Relaxed crystal structures

GaTaF6 (Fm-3m), relaxed in r2SCAN:
{"group": "Fm-3m", "cell": {"a": 9.056}, "sites": [["Ga", "4a", 0, 0, 0], ["Ta", "4b", 0.5, 0.5, 0.5], ["F", "24e", 0.2894, 0, 0]]}

Ga7Ta8TcF48 (P1), relaxed in r2SCAN:
{"group": "P1", "cell": {"a": 10.528, "b": 11.092, "c": 12.989, "alpha": 131.59, "beta": 87.74, "gamma": 105.24}, "sites": [["Tc", "1a", 0.0131, 0.883, -0.0623], ["Ga", "1a", -0.0193, 0.0459, 0.5271], ["Ga", "1a", 0.0194, 0.3581, -0.0488], ["Ga", "1a", 0.0166, 0.6156, 0.6815], ["Ga", "1a", 0.4647, 0.061, 0.0395], ["Ga", "1a", 0.5065, -0.1372, 0.4438], ["Ga", "1a", 0.49, 0.5787, 0.0655], ["Ga", "1a", 0.5451, 0.3834, 0.4531], ["Ta", "1a", 0.2256, -0.1177, 0.2209], ["Ta", "1a", 0.2701, 0.0145, 0.7372], ["Ta", "1a", 0.2369, 0.3973, 0.2551], ["Ta", "1a", 0.2942, 0.5047, 0.7353], ["Ta", "1a", 0.7591, 0.0302, 0.2477], ["Ta", "1a", 0.7114, -0.0891, 0.7567], ["Ta", "1a", 0.7686, 0.5293, 0.2507], ["Ta", "1a", 0.7419, 0.4144, 0.7727], ["F", "1a", 0.1183, -0.1489, 0.0841], ["F", "1a", 0.3276, -0.0989, 0.3515], ["F", "1a", 0.3604, -0.1751, 0.1111], ["F", "1a", 0.0894, -0.0612, 0.3346], ["F", "1a", 0.3078, 0.1145, 0.3193], ["F", "1a", 0.1677, 0.1528, 0.1335], ["F", "1a", 0.1315, -0.0482, 0.6063], ["F", "1a", 0.4156, 0.0761, 0.8638], ["F", "1a", 0.3962, 0.0005, 0.6195], ["F", "1a", 0.1477, 0.0289, 0.8558], ["F", "1a", 0.3018, 0.2473, 0.8365], ["F", "1a", 0.2546, 0.267, 0.6107], ["F", "1a", 0.1095, 0.3832, 0.1447], ["F", "1a", 0.3714, 0.4131, 0.3618], ["F", "1a", 0.361, 0.3641, 0.1337], ["F", "1a", 0.1192, 0.4236, 0.3753], ["F", "1a", 0.309, 0.6379, 0.3661], ["F", "1a", 0.1385, 0.6463, 0.1234], ["F", "1a", 0.1407, 0.4659, 0.6227], ["F", "1a", 0.44, 0.5575, 0.8515], ["F", "1a", 0.4095, 0.5, 0.614], ["F", "1a", 0.1733, 0.5007, 0.8445], ["F", "1a", 0.3194, 0.7383, 0.8388], ["F", "1a", 0.2364, 0.7838, 0.6443], ["F", "1a", 0.6744, 0.0689, 0.1499], ["F", "1a", 0.8367, -0.0216, 0.3402], ["F", "1a", 0.8976, -0.0154, 0.1369], ["F", "1a", 0.6159, 0.0577, 0.3467], ["F", "1a", 0.8582, 0.2598, 0.3875], ["F", "1a", 0.6511, 0.3012, 0.1179], ["F", "1a", 0.7017, 0.178, 0.6618], ["F", "1a", 0.8501, -0.0402, 0.884], ["F", "1a", 0.8375, -0.0965, 0.6477], ["F", "1a", 0.5871, -0.0766, 0.8758], ["F", "1a", 0.7484, 0.1451, 0.8638], ["F", "1a", 0.6124, 0.3757, 0.6487], ["F", "1a", 0.6788, 0.584, 0.1659], ["F", "1a", 0.8556, 0.4807, 0.3356], ["F", "1a", 0.8912, 0.4717, 0.1227], ["F", "1a", 0.6447, 0.5906, 0.3738], ["F", "1a", 0.8857, 0.7608, 0.3758], ["F", "1a", 0.6581, 0.7889, 0.1054], ["F", "1a", 0.6778, 0.6747, 0.6554], ["F", "1a", 0.8754, 0.4649, 0.9025], ["F", "1a", 0.8776, 0.3988, 0.6632], ["F", "1a", 0.6131, 0.4298, 0.8852], ["F", "1a", 0.7992, 0.6521, 0.8723], ["F", "1a", 0.5679, 0.8512, 0.632]]}

GaTaF6 (C2/c), no spin, relaxed in r2SCAN:
{"group": "C2/c", "cell": {"a": 19.765, "b": 5.732, "c": 12.773, "beta": 130.05}, "sites": [["Ga", "8f", 0.0895, 0.0265, 0.2149], ["Ta", "8f", 0.1371, 0.4953, 0.0118], ["F", "8f", 0.0127, 0.4951, 0.8866], ["F", "8f", 0.1374, 0.2278, 0.5939], ["F", "8f", 0.1385, 0.2175, 0.932], ["F", "8f", 0.1395, 0.3122, 0.1395], ["F", "8f", 0.1419, 0.3213, 0.3919], ["F", "8f", 0.2345, 0.008, 0.8585]]}

Ga8Ta7VF48 (P1), relaxed in r2SCAN:
{"group": "P1", "cell": {"a": 12.816, "b": 10.364, "c": 10.446, "alpha": 104.91, "beta": 92.34, "gamma": 124.01}, "sites": [["Ga", "1a", 0, 0, 0], ["Ga", "1a", -0.0615, -0.1352, 0.5504], ["Ga", "1a", -0.0901, 0.3588, 0.0575], ["Ga", "1a", 0.0232, 0.5142, 0.488], ["Ga", "1a", 0.3906, -0.1432, 0.0752], ["Ga", "1a", 0.5195, 0.0074, 0.4915], ["Ga", "1a", 0.4938, 0.5054, -0.0094], ["Ga", "1a", 0.4306, 0.3574, 0.5511], ["V", "1a", 0.1371, 0.878, 0.2503], ["Ta", "1a", 0.283, -0.0082, 0.7811], ["Ta", "1a", 0.2887, 0.4856, 0.2934], ["Ta", "1a", 0.1466, 0.3743, 0.7655], ["Ta", "1a", 0.7882, -0.0142, 0.2932], ["Ta", "1a", 0.6489, -0.1285, 0.7687], ["Ta", "1a", 0.6385, 0.3799, 0.252], ["Ta", "1a", 0.7817, 0.4894, 0.7788], ["F", "1a", 0.1145, -0.025, 0.1361], ["F", "1a", 0.1663, -0.2116, 0.3546], ["F", "1a", 0.4789, 0.1749, 0.1545], ["F", "1a", 0.0621, -0.0593, 0.3634], ["F", "1a", 0.2915, 0.0686, 0.3299], ["F", "1a", 0.1247, 0.2803, 0.206], ["F", "1a", 0.2409, 0.0703, 0.6585], ["F", "1a", 0.322, -0.0928, 0.9055], ["F", "1a", 0.4353, 0.0466, 0.7194], ["F", "1a", 0.1291, -0.0698, 0.843], ["F", "1a", 0.3779, 0.2048, 0.9179], ["F", "1a", 0.0486, 0.1599, 0.6285], ["F", "1a", 0.2599, 0.5806, 0.1778], ["F", "1a", 0.3155, 0.3864, 0.414], ["F", "1a", 0.3695, 0.4207, 0.1706], ["F", "1a", 0.2072, 0.5482, 0.4206], ["F", "1a", 0.4491, 0.6897, 0.389], ["F", "1a", 0.2105, 0.8175, 0.1232], ["F", "1a", 0.1051, 0.4572, 0.6409], ["F", "1a", 0.1903, 0.2968, 0.8875], ["F", "1a", 0.2972, 0.4289, 0.698], ["F", "1a", 0.2418, 0.5907, 0.899], ["F", "1a", 0.5036, 0.8249, 0.8406], ["F", "1a", 0.1895, 0.7761, 0.6443], ["F", "1a", 0.7598, 0.0804, 0.1775], ["F", "1a", 0.8195, -0.111, 0.4135], ["F", "1a", 0.8726, -0.0763, 0.1734], ["F", "1a", 0.7022, 0.0394, 0.4195], ["F", "1a", 0.9462, 0.1926, 0.3904], ["F", "1a", 0.724, 0.3231, 0.1272], ["F", "1a", 0.6038, -0.0486, 0.644], ["F", "1a", 0.6956, -0.204, 0.8903], ["F", "1a", 0.7958, -0.0796, 0.6946], ["F", "1a", 0.7514, 0.0919, 0.8981], ["F", "1a", 0.9956, 0.32, 0.83], ["F", "1a", 0.6863, 0.2707, 0.6472], ["F", "1a", 0.6115, 0.4787, 0.1313], ["F", "1a", 0.6644, 0.2826, 0.3671], ["F", "1a", 0.9867, 0.6893, 0.1608], ["F", "1a", 0.5546, 0.4424, 0.3726], ["F", "1a", 0.8007, 0.5862, 0.3441], ["F", "1a", 0.6265, 0.7781, 0.2021], ["F", "1a", 0.7393, 0.566, 0.655], ["F", "1a", 0.8233, 0.4078, 0.905], ["F", "1a", 0.9325, 0.5421, 0.7145], ["F", "1a", 0.6298, 0.4331, 0.8434], ["F", "1a", 0.8789, 0.7021, 0.9162], ["F", "1a", 0.5466, 0.6546, 0.635]]}

Ga8RhTa7F48 (P1), relaxed in r2SCAN:
{"group": "P1", "cell": {"a": 12.516, "b": 10.534, "c": 10.359, "alpha": 105.6, "beta": 95.78, "gamma": 119.18}, "sites": [["Ga", "1a", 0, 0, 0], ["Ga", "1a", -0.0714, -0.1876, 0.4461], ["Ga", "1a", -0.0417, 0.46, 0.0459], ["Ga", "1a", 0.002, 0.5295, 0.4772], ["Ga", "1a", 0.3988, -0.0909, 0.0294], ["Ga", "1a", 0.433, 0.0103, 0.4449], ["Ga", "1a", 0.5174, 0.5612, 0.011], ["Ga", "1a", 0.3508, 0.292, 0.5072], ["Rh", "1a", 0.1617, 0.8975, 0.2351], ["Ta", "1a", 0.2416, 0.0502, 0.7834], ["Ta", "1a", 0.2454, 0.4404, 0.2158], ["Ta", "1a", 0.1296, 0.4169, 0.7018], ["Ta", "1a", 0.7949, -0.0088, 0.2606], ["Ta", "1a", 0.7404, 0.0048, 0.7782], ["Ta", "1a", 0.622, 0.3732, 0.2541], ["Ta", "1a", 0.7747, 0.5577, 0.7746], ["F", "1a", 0.0898, -0.0782, 0.0638], ["F", "1a", 0.2373, -0.12, 0.4007], ["F", "1a", 0.3345, -0.0302, 0.2019], ["F", "1a", 0.2102, 0.1133, 0.3451], ["F", "1a", 0.4628, 0.292, 0.2962], ["F", "1a", 0.1131, 0.2059, 0.1401], ["F", "1a", 0.1537, 0.0431, 0.6188], ["F", "1a", 0.3226, 0.0574, 0.9541], ["F", "1a", 0.3642, 0.0371, 0.7027], ["F", "1a", 0.1123, 0.0598, 0.8824], ["F", "1a", 0.3334, 0.2712, 0.8448], ["F", "1a", 0.0701, 0.2399, 0.7478], ["F", "1a", 0.1671, 0.4363, 0.0487], ["F", "1a", 0.3172, 0.4243, 0.3781], ["F", "1a", 0.3475, 0.3846, 0.1246], ["F", "1a", 0.1273, 0.4628, 0.3048], ["F", "1a", 0.3635, 0.6539, 0.2744], ["F", "1a", 0.1129, 0.6828, 0.1286], ["F", "1a", -0.0272, 0.3324, 0.5616], ["F", "1a", 0.2957, 0.5316, 0.8205], ["F", "1a", 0.1877, 0.3272, 0.5592], ["F", "1a", 0.0744, 0.5118, 0.8372], ["F", "1a", 0.179, 0.587, 0.63], ["F", "1a", 0.1309, 0.8321, 0.7235], ["F", "1a", 0.6572, -0.0746, 0.1125], ["F", "1a", 0.9289, 0.027, 0.401], ["F", "1a", 0.8917, -0.0447, 0.1183], ["F", "1a", 0.7095, 0.0196, 0.3899], ["F", "1a", 0.8841, 0.1957, 0.2631], ["F", "1a", 0.5622, 0.1595, 0.1374], ["F", "1a", 0.5913, -0.0598, 0.6526], ["F", "1a", 0.9093, 0.0713, 0.92], ["F", "1a", 0.8056, -0.0766, 0.6454], ["F", "1a", 0.7098, 0.105, 0.9369], ["F", "1a", 0.8372, 0.2027, 0.7637], ["F", "1a", 0.6734, 0.3424, 0.7102], ["F", "1a", 0.5644, 0.3969, 0.086], ["F", "1a", 0.691, 0.3438, 0.406], ["F", "1a", 0.786, 0.4594, 0.2221], ["F", "1a", 0.661, 0.573, 0.3595], ["F", "1a", 0.9954, 0.816, 0.2757], ["F", "1a", 0.7275, 0.774, 0.2212], ["F", "1a", 0.6866, 0.5829, 0.6386], ["F", "1a", 0.8808, 0.5751, 0.9344], ["F", "1a", 0.8937, 0.5608, 0.6755], ["F", "1a", 0.6713, 0.5753, 0.895], ["F", "1a", 0.8883, 0.7974, 0.8574], ["F", "1a", 0.6699, 0.8236, 0.823]]}

Ga7OsTa8F48 (P1), relaxed in r2SCAN:
{"group": "P1", "cell": {"a": 12.947, "b": 13.351, "c": 10.614, "alpha": 129.41, "beta": 91.4, "gamma": 118.39}, "sites": [["Os", "1a", -0.0269, 0.9428, -0.0302], ["Ga", "1a", 0.0315, 0.0409, 0.5383], ["Ga", "1a", -0.0293, 0.4406, -0.1402], ["Ga", "1a", 0.0274, 0.1849, 0.2424], ["Ga", "1a", 0.5633, 0.084, 0.0381], ["Ga", "1a", 0.5268, 0.0565, 0.5844], ["Ga", "1a", 0.4276, 0.4024, -0.1236], ["Ga", "1a", 0.4716, 0.471, 0.3837], ["Ta", "1a", 0.2327, -0.0354, 0.2399], ["Ta", "1a", 0.2447, -0.0256, 0.7535], ["Ta", "1a", 0.2613, 0.5485, 0.1958], ["Ta", "1a", 0.2641, 0.5545, 0.6981], ["Ta", "1a", 0.7323, -0.0324, 0.2501], ["Ta", "1a", 0.7522, -0.0303, 0.7289], ["Ta", "1a", 0.7552, 0.5251, 0.1801], ["Ta", "1a", 0.732, 0.479, 0.6214], ["F", "1a", 0.1186, -0.1185, 0.0258], ["F", "1a", 0.3307, 0.0328, 0.4509], ["F", "1a", 0.3493, -0.0588, 0.1447], ["F", "1a", 0.108, -0.018, 0.3364], ["F", "1a", 0.3282, 0.1866, 0.3642], ["F", "1a", 0.1423, 0.3292, 0.0804], ["F", "1a", 0.1354, -0.0913, 0.554], ["F", "1a", 0.3681, 0.0681, 0.9716], ["F", "1a", 0.3616, -0.0522, 0.6498], ["F", "1a", 0.1445, 0.0225, 0.8775], ["F", "1a", 0.3553, 0.2024, 0.869], ["F", "1a", 0.1593, 0.3255, 0.5677], ["F", "1a", 0.1467, 0.594, 0.267], ["F", "1a", 0.355, 0.6244, 0.4137], ["F", "1a", 0.3815, 0.5031, 0.1094], ["F", "1a", 0.136, 0.4248, 0.441], ["F", "1a", 0.3935, 0.7774, 0.3185], ["F", "1a", 0.1221, 0.7359, 0.1151], ["F", "1a", 0.1337, 0.5612, 0.7705], ["F", "1a", 0.3772, 0.6552, 0.9187], ["F", "1a", 0.3788, 0.5238, 0.5959], ["F", "1a", 0.1863, 0.4768, 0.9704], ["F", "1a", 0.3371, 0.7472, 0.7582], ["F", "1a", 0.1418, 0.759, 0.644], ["F", "1a", 0.6307, 0.0228, 0.2207], ["F", "1a", 0.8664, -0.0424, 0.3093], ["F", "1a", 0.7084, -0.1512, 0.0082], ["F", "1a", 0.7681, 0.108, 0.5023], ["F", "1a", 0.8941, 0.1769, 0.3359], ["F", "1a", 0.6263, 0.291, 0.0288], ["F", "1a", 0.615, -0.0136, 0.702], ["F", "1a", 0.8813, -0.0569, 0.7523], ["F", "1a", 0.7192, -0.1389, 0.4858], ["F", "1a", 0.7795, 0.0754, 0.9722], ["F", "1a", 0.883, 0.1812, 0.8272], ["F", "1a", 0.5883, 0.2894, 0.552], ["F", "1a", 0.6146, 0.5036, 0.0643], ["F", "1a", 0.6916, 0.3513, 0.3667], ["F", "1a", 0.8861, 0.543, 0.2893], ["F", "1a", 0.7002, 0.5785, 0.3636], ["F", "1a", 0.8783, 0.7565, 0.3182], ["F", "1a", 0.5939, 0.7725, 0.1726], ["F", "1a", 0.6156, 0.5204, 0.5865], ["F", "1a", 0.7958, 0.4644, 0.9823], ["F", "1a", 0.8503, 0.4417, 0.6485], ["F", "1a", 0.7768, 0.6209, 0.8735], ["F", "1a", 0.8795, 0.6823, 0.6981], ["F", "1a", 0.6153, 0.7534, 0.6303]]}

Ga8CrTa7F48 (P1), relaxed in r2SCAN:
{"group": "P1", "cell": {"a": 12.786, "b": 10.328, "c": 10.466, "alpha": 104.77, "beta": 91.75, "gamma": 129.9}, "sites": [["Ga", "1a", 0, 0, 0], ["Ga", "1a", -0.0136, -0.1347, 0.452], ["Ga", "1a", 0.0641, 0.5874, -0.0258], ["Ga", "1a", -0.0935, 0.3164, 0.5537], ["Ga", "1a", 0.3912, -0.1534, 0.0146], ["Ga", "1a", 0.512, 0.0602, 0.4498], ["Ga", "1a", 0.4096, 0.3146, 0.0194], ["Ga", "1a", 0.5186, 0.4981, 0.4394], ["Cr", "1a", 0.2332, 0.9986, 0.2317], ["Ta", "1a", 0.2369, -0.1272, 0.6703], ["Ta", "1a", 0.2294, 0.496, 0.2424], ["Ta", "1a", 0.2378, 0.37, 0.6731], ["Ta", "1a", 0.7357, -0.1397, 0.22], ["Ta", "1a", 0.7291, -0.024, 0.7909], ["Ta", "1a", 0.7484, 0.3597, 0.2268], ["Ta", "1a", 0.7299, 0.4821, 0.804], ["F", "1a", 0.1105, -0.0418, 0.0792], ["F", "1a", 0.351, 0.0389, 0.3818], ["F", "1a", 0.3484, 0.0073, 0.1158], ["F", "1a", 0.1093, -0.0176, 0.347], ["F", "1a", 0.3484, 0.2539, 0.282], ["F", "1a", 0.1043, 0.2332, 0.1848], ["F", "1a", 0.1153, 0.1, 0.6135], ["F", "1a", 0.3538, -0.0747, 0.8273], ["F", "1a", 0.3432, -0.1428, 0.5528], ["F", "1a", 0.1238, -0.1174, 0.7754], ["F", "1a", 0.3521, 0.1187, 0.6971], ["F", "1a", 0.1198, 0.3112, 0.5133], ["F", "1a", 0.1267, 0.4524, 0.076], ["F", "1a", 0.3399, 0.5377, 0.3983], ["F", "1a", 0.3492, 0.4849, 0.1396], ["F", "1a", 0.1109, 0.4956, 0.3413], ["F", "1a", 0.3517, 0.7474, 0.2727], ["F", "1a", 0.1196, 0.744, 0.1743], ["F", "1a", 0.1166, 0.6168, 0.634], ["F", "1a", 0.3297, 0.3854, 0.83], ["F", "1a", 0.3565, 0.3639, 0.5692], ["F", "1a", 0.1101, 0.3536, 0.7694], ["F", "1a", 0.3512, 0.6177, 0.7181], ["F", "1a", 0.1112, 0.8124, 0.5086], ["F", "1a", 0.6297, 0.109, 0.1967], ["F", "1a", 0.8709, -0.0832, 0.3717], ["F", "1a", 0.8667, -0.1248, 0.1104], ["F", "1a", 0.6302, -0.1422, 0.339], ["F", "1a", 0.8498, 0.1094, 0.2621], ["F", "1a", 0.6293, 0.3077, 0.0732], ["F", "1a", 0.6102, -0.079, 0.6383], ["F", "1a", 0.8636, 0.0352, 0.9516], ["F", "1a", 0.8443, -0.0292, 0.6843], ["F", "1a", 0.63, -0.0041, 0.9144], ["F", "1a", 0.8496, 0.2303, 0.8305], ["F", "1a", 0.6213, 0.2369, 0.7686], ["F", "1a", 0.6391, 0.6119, 0.1867], ["F", "1a", 0.8586, 0.4127, 0.3943], ["F", "1a", 0.8703, 0.3669, 0.1273], ["F", "1a", 0.6342, 0.3679, 0.3366], ["F", "1a", 0.8671, 0.6205, 0.2746], ["F", "1a", 0.6143, 0.791, 0.0636], ["F", "1a", 0.6302, 0.4428, 0.6412], ["F", "1a", 0.8524, 0.5475, 0.9655], ["F", "1a", 0.8568, 0.491, 0.7042], ["F", "1a", 0.6145, 0.493, 0.9061], ["F", "1a", 0.8579, 0.7491, 0.8513], ["F", "1a", 0.6228, 0.7317, 0.7691]]}

Ga8RuTa7F48 (P1), relaxed in r2SCAN:
{"group": "P1", "cell": {"a": 12.943, "b": 9.892, "c": 10.28, "alpha": 98.75, "beta": 94.12, "gamma": 127.34}, "sites": [["Ga", "1a", 0, 0, 0], ["Ga", "1a", 0.0084, 0.0016, 0.4868], ["Ga", "1a", -0.036, 0.3931, 0.1227], ["Ga", "1a", -0.0438, 0.3767, 0.6164], ["Ga", "1a", 0.5026, -0.0007, -0.0077], ["Ga", "1a", 0.492, -0.0016, 0.4868], ["Ga", "1a", 0.4551, 0.3741, 0.1171], ["Ga", "1a", 0.459, 0.3825, 0.6187], ["Ru", "1a", 0.1951, 0.9065, 0.2364], ["Ta", "1a", 0.1949, -0.097, 0.7381], ["Ta", "1a", 0.2627, 0.4772, 0.3723], ["Ta", "1a", 0.2635, 0.4752, 0.8718], ["Ta", "1a", 0.6945, -0.0973, 0.2381], ["Ta", "1a", 0.6971, -0.0919, 0.737], ["Ta", "1a", 0.7635, 0.4773, 0.3726], ["Ta", "1a", 0.7624, 0.4764, 0.8729], ["F", "1a", 0.1676, -0.0094, 0.0944], ["F", "1a", 0.2219, -0.1765, 0.3747], ["F", "1a", 0.3389, -0.0611, 0.1758], ["F", "1a", 0.0488, -0.1258, 0.296], ["F", "1a", 0.3081, 0.1343, 0.3437], ["F", "1a", 0.1457, 0.2447, 0.2647], ["F", "1a", 0.1633, -0.0141, 0.5919], ["F", "1a", 0.2215, -0.1829, 0.8767], ["F", "1a", 0.3389, -0.0639, 0.669], ["F", "1a", 0.0489, -0.1243, 0.7991], ["F", "1a", 0.3126, 0.1358, 0.8452], ["F", "1a", 0.148, 0.2438, 0.7627], ["F", "1a", 0.2386, 0.5636, 0.2321], ["F", "1a", 0.4098, 0.5047, 0.3129], ["F", "1a", 0.2945, 0.3919, 0.0174], ["F", "1a", 0.1177, 0.4448, 0.4376], ["F", "1a", 0.3823, 0.7144, 0.4857], ["F", "1a", 0.0781, 0.6746, 0.1233], ["F", "1a", 0.2392, 0.563, 0.7329], ["F", "1a", 0.4112, 0.5042, 0.8117], ["F", "1a", 0.294, 0.3958, 0.5188], ["F", "1a", 0.1186, 0.4416, 0.9376], ["F", "1a", 0.3844, 0.7113, 0.9867], ["F", "1a", 0.0743, 0.6671, 0.6235], ["F", "1a", 0.6643, -0.0142, 0.0915], ["F", "1a", 0.7192, -0.1829, 0.3781], ["F", "1a", 0.8398, -0.0641, 0.1722], ["F", "1a", 0.5472, -0.1245, 0.2969], ["F", "1a", 0.8112, 0.1356, 0.3454], ["F", "1a", 0.6476, 0.2452, 0.2646], ["F", "1a", 0.6613, -0.0128, 0.5922], ["F", "1a", 0.7258, -0.1761, 0.8766], ["F", "1a", 0.8407, -0.0581, 0.6685], ["F", "1a", 0.5502, -0.1223, 0.8017], ["F", "1a", 0.8125, 0.1402, 0.8448], ["F", "1a", 0.6457, 0.244, 0.7657], ["F", "1a", 0.7387, 0.5638, 0.233], ["F", "1a", 0.9109, 0.5055, 0.3121], ["F", "1a", 0.7952, 0.3961, 0.0195], ["F", "1a", 0.619, 0.4448, 0.4387], ["F", "1a", 0.8854, 0.7141, 0.486], ["F", "1a", 0.5744, 0.6667, 0.1241], ["F", "1a", 0.7366, 0.5623, 0.7333], ["F", "1a", 0.9094, 0.5051, 0.812], ["F", "1a", 0.7947, 0.3948, 0.5184], ["F", "1a", 0.6177, 0.4434, 0.9396], ["F", "1a", 0.883, 0.7134, 0.9871], ["F", "1a", 0.575, 0.6696, 0.6253]]}

MnGa7Ta8F48 (P1), relaxed in r2SCAN:
{"group": "P1", "cell": {"a": 10.394, "b": 13.016, "c": 13.03, "alpha": 123.3, "beta": 90.41, "gamma": 126.43}, "sites": [["Mn", "1a", -0.1162, 0.8671, -0.039], ["Ga", "1a", 0.0846, 0.0553, 0.5413], ["Ga", "1a", 0.0759, 0.56, 0.0683], ["Ga", "1a", -0.1444, 0.3651, 0.4489], ["Ga", "1a", 0.5912, 0.0592, 0.0456], ["Ga", "1a", 0.3552, -0.1516, 0.4461], ["Ga", "1a", 0.3464, 0.3558, -0.0488], ["Ga", "1a", 0.6366, 0.624, 0.6621], ["Ta", "1a", 0.2741, 0.0286, 0.25], ["Ta", "1a", 0.1854, -0.1026, 0.7592], ["Ta", "1a", 0.1832, 0.3782, 0.2445], ["Ta", "1a", 0.2381, 0.5226, 0.7485], ["Ta", "1a", 0.6925, -0.1049, 0.243], ["Ta", "1a", 0.7554, 0.0183, 0.7366], ["Ta", "1a", 0.75, 0.5275, 0.2555], ["Ta", "1a", 0.6809, 0.3942, 0.7595], ["F", "1a", 0.1181, 0, 0.1293], ["F", "1a", 0.4111, 0.0407, 0.3596], ["F", "1a", 0.3466, -0.0377, 0.1117], ["F", "1a", 0.1839, 0.0854, 0.3754], ["F", "1a", 0.4777, 0.2659, 0.3475], ["F", "1a", 0.2987, 0.3409, 0.1366], ["F", "1a", 0.0454, -0.1119, 0.6556], ["F", "1a", 0.3294, -0.0871, 0.8724], ["F", "1a", 0.4753, 0.1478, 0.6449], ["F", "1a", 0.1021, -0.0472, 0.8949], ["F", "1a", 0.389, 0.1388, 0.8635], ["F", "1a", 0.0327, 0.2777, 0.6255], ["F", "1a", 0.0595, 0.3632, 0.1198], ["F", "1a", 0.2843, 0.376, 0.3617], ["F", "1a", 0.4928, 0.6491, 0.139], ["F", "1a", 0.0534, 0.4069, 0.3423], ["F", "1a", 0.3775, 0.6243, 0.3616], ["F", "1a", 0.0714, 0.7836, 0.1477], ["F", "1a", 0.1272, 0.517, 0.6231], ["F", "1a", 0.3512, 0.5234, 0.8631], ["F", "1a", 0.3585, 0.4825, 0.6413], ["F", "1a", 0.1424, 0.5823, 0.8643], ["F", "1a", 0.4545, 0.7695, 0.8603], ["F", "1a", 0.2613, 0.8303, 0.6255], ["F", "1a", 0.5446, -0.1225, 0.1364], ["F", "1a", 0.8406, -0.0899, 0.352], ["F", "1a", 0.9757, 0.1201, 0.1121], ["F", "1a", 0.6098, -0.0543, 0.3754], ["F", "1a", 0.8925, 0.1358, 0.3452], ["F", "1a", 0.5517, 0.2828, 0.1404], ["F", "1a", 0.5989, -0.007, 0.6199], ["F", "1a", 0.9077, 0.0399, 0.8435], ["F", "1a", 0.826, -0.0423, 0.5963], ["F", "1a", 0.6729, 0.081, 0.8675], ["F", "1a", 0.9531, 0.2612, 0.8364], ["F", "1a", 0.7889, 0.3533, 0.6471], ["F", "1a", 0.6306, 0.5129, 0.1276], ["F", "1a", 0.8784, 0.5392, 0.3724], ["F", "1a", 0.8638, 0.4847, 0.1411], ["F", "1a", 0.6564, 0.5876, 0.3711], ["F", "1a", 0.9659, 0.7756, 0.3658], ["F", "1a", 0.7725, 0.8366, 0.1054], ["F", "1a", 0.5546, 0.3825, 0.64], ["F", "1a", 0.8094, 0.4121, 0.8842], ["F", "1a", 0.9774, 0.654, 0.6583], ["F", "1a", 0.5697, 0.4368, 0.8713], ["F", "1a", 0.874, 0.6442, 0.8757], ["F", "1a", 0.5586, 0.7799, 0.6448]]}

MnGa7Ta8F48 (P1), relaxed in PBE0:
{"group": "P1", "cell": {"a": 10.793, "b": 12.058, "c": 13.886, "alpha": 130.19, "beta": 89.5, "gamma": 106.96}, "sites": [["Mn", "1a", 0.0228, 0.9026, -0.002], ["Ga", "1a", -0.0289, 0.0048, 0.5002], ["Ga", "1a", 0.0091, 0.3772, -0.0197], ["Ga", "1a", -0.0277, 0.5186, 0.5154], ["Ga", "1a", 0.3171, -0.0226, 0.0033], ["Ga", "1a", 0.5263, -0.115, 0.5006], ["Ga", "1a", 0.4888, 0.5395, 0.0134], ["Ga", "1a", 0.5285, 0.3964, 0.4815], ["Ta", "1a", 0.23, -0.1081, 0.2493], ["Ta", "1a", 0.2625, 0.0203, 0.7369], ["Ta", "1a", 0.2302, 0.3993, 0.2577], ["Ta", "1a", 0.2652, 0.5095, 0.7244], ["Ta", "1a", 0.7673, 0.019, 0.2363], ["Ta", "1a", 0.7627, -0.1052, 0.7721], ["Ta", "1a", 0.747, 0.5119, 0.2328], ["Ta", "1a", 0.7594, 0.4364, 0.7729], ["F", "1a", 0.1087, -0.1018, 0.152], ["F", "1a", 0.3441, -0.1163, 0.3449], ["F", "1a", 0.3363, -0.1522, 0.1299], ["F", "1a", 0.1126, -0.0646, 0.3648], ["F", "1a", 0.3257, 0.1098, 0.3553], ["F", "1a", 0.1108, 0.1846, 0.1542], ["F", "1a", 0.1793, 0.0288, 0.6235], ["F", "1a", 0.3437, -0.0019, 0.8429], ["F", "1a", 0.3804, -0.0641, 0.6207], ["F", "1a", 0.1578, 0.1098, 0.8533], ["F", "1a", 0.3976, 0.2204, 0.8267], ["F", "1a", 0.1933, 0.2894, 0.6083], ["F", "1a", 0.1225, 0.4211, 0.1675], ["F", "1a", 0.3313, 0.3766, 0.3509], ["F", "1a", 0.3338, 0.3356, 0.1356], ["F", "1a", 0.1216, 0.4651, 0.3819], ["F", "1a", 0.3462, 0.6126, 0.3624], ["F", "1a", 0.1284, 0.674, 0.1434], ["F", "1a", 0.1476, 0.5013, 0.6161], ["F", "1a", 0.3931, 0.5253, 0.8296], ["F", "1a", 0.3966, 0.501, 0.6255], ["F", "1a", 0.1436, 0.5213, 0.8248], ["F", "1a", 0.33, 0.7339, 0.8367], ["F", "1a", 0.1408, 0.8109, 0.6376], ["F", "1a", 0.6846, 0.0687, 0.159], ["F", "1a", 0.8608, -0.0307, 0.3124], ["F", "1a", 0.8808, -0.0453, 0.1109], ["F", "1a", 0.6625, 0.0775, 0.3569], ["F", "1a", 0.9016, 0.2248, 0.3501], ["F", "1a", 0.6285, 0.3044, 0.1147], ["F", "1a", 0.6345, -0.1058, 0.6788], ["F", "1a", 0.8967, -0.104, 0.868], ["F", "1a", 0.8867, -0.0896, 0.6801], ["F", "1a", 0.64, -0.13, 0.8586], ["F", "1a", 0.8287, 0.1165, 0.9044], ["F", "1a", 0.6517, 0.2245, 0.6749], ["F", "1a", 0.6629, 0.5599, 0.1496], ["F", "1a", 0.8409, 0.4774, 0.3202], ["F", "1a", 0.8678, 0.4634, 0.1191], ["F", "1a", 0.6357, 0.573, 0.3493], ["F", "1a", 0.8718, 0.7283, 0.3503], ["F", "1a", 0.6447, 0.8067, 0.1186], ["F", "1a", 0.6471, 0.4513, 0.6804], ["F", "1a", 0.866, 0.4286, 0.8747], ["F", "1a", 0.8673, 0.3842, 0.6548], ["F", "1a", 0.6498, 0.501, 0.8969], ["F", "1a", 0.8741, 0.6567, 0.8794], ["F", "1a", 0.7076, 0.6716, 0.6387]]}
